Relaxed point defects in FeMnRh2Ni4 (I4/mmm)

Each is one defect in a periodic cell, named by the atoms that it adds and removes. Nearby atoms may have rearranged, and its site needn't be the most stable one. Unless it was free, the lattice is the bulk crystal's, which may come from another functional.

One Ni vacancy (Fe8Mn8Ni31Rh16, net moment 87.4 μB), relaxed in r2SCAN:
63
Lattice="-10.2147 0 0 0 -10.2147 0 5.1073 5.1073 7.3687" pbc="T T T"
Mn -7.669 -7.669 0.035
Fe -0.012 -0.012 0.011
Rh 0.006 -7.692 0.058
Rh -7.692 0.006 0.058
Ni -1.32 -8.928 1.837
Ni -6.392 -6.392 1.848
Ni -3.834 -6.38 1.841
Ni -1.284 -6.377 1.842
Ni 1.267 -6.341 1.848
Ni -6.38 -3.834 1.841
Ni -3.831 -3.831 1.842
Ni -1.281 -3.827 1.843
Ni 1.277 -3.831 1.842
Ni -8.928 -1.32 1.837
Ni -6.377 -1.284 1.842
Ni -3.827 -1.281 1.843
Ni -1.269 -1.269 1.837
Ni -6.341 1.267 1.848
Ni -3.831 1.277 1.842
Rh 0.031 -7.667 3.627
Rh -7.667 0.031 3.627
Mn 0.008 0.008 3.649
Fe -2.546 -7.653 3.687
Fe -7.649 -7.649 3.673
Mn -5.111 -5.111 3.686
Rh -2.564 -5.099 3.689
Mn -0.012 -5.103 3.694
Rh 2.554 -5.094 3.691
Rh -5.099 -2.564 3.689
Fe -2.551 -2.551 3.686
Rh -0.002 -2.553 3.69
Fe -7.653 -2.546 3.687
Mn -5.103 -0.012 3.694
Rh -2.553 -0.002 3.69
Rh -5.094 2.554 3.691
Ni -3.83 -6.378 5.533
Ni -6.378 -3.83 5.533
Ni -3.834 -3.834 5.547
Ni -1.291 -3.831 5.541
Ni 1.273 -3.826 5.527
Ni -3.831 -1.291 5.541
Ni -1.277 -1.277 5.527
Ni 1.277 -1.263 5.512
Ni 3.831 -1.277 5.527
Ni -3.826 1.273 5.527
Ni -1.263 1.277 5.512
Ni 1.28 1.28 5.506
Ni 3.824 1.276 5.52
Ni -1.277 3.831 5.527
Ni 1.276 3.824 5.52
Ni 3.831 3.831 5.527
Rh 2.541 -5.107 7.362
Rh -0.001 -2.552 7.363
Mn 2.549 -2.542 7.359
Rh -2.552 -0.001 7.363
Fe -0.002 -0.002 7.367
Rh 2.545 0.01 7.365
Fe 5.1 -0.007 7.366
Rh -5.107 2.541 7.362
Mn -2.542 2.549 7.359
Rh 0.01 2.545 7.365
Mn 2.557 2.557 7.367
Fe -0.007 5.1 7.366
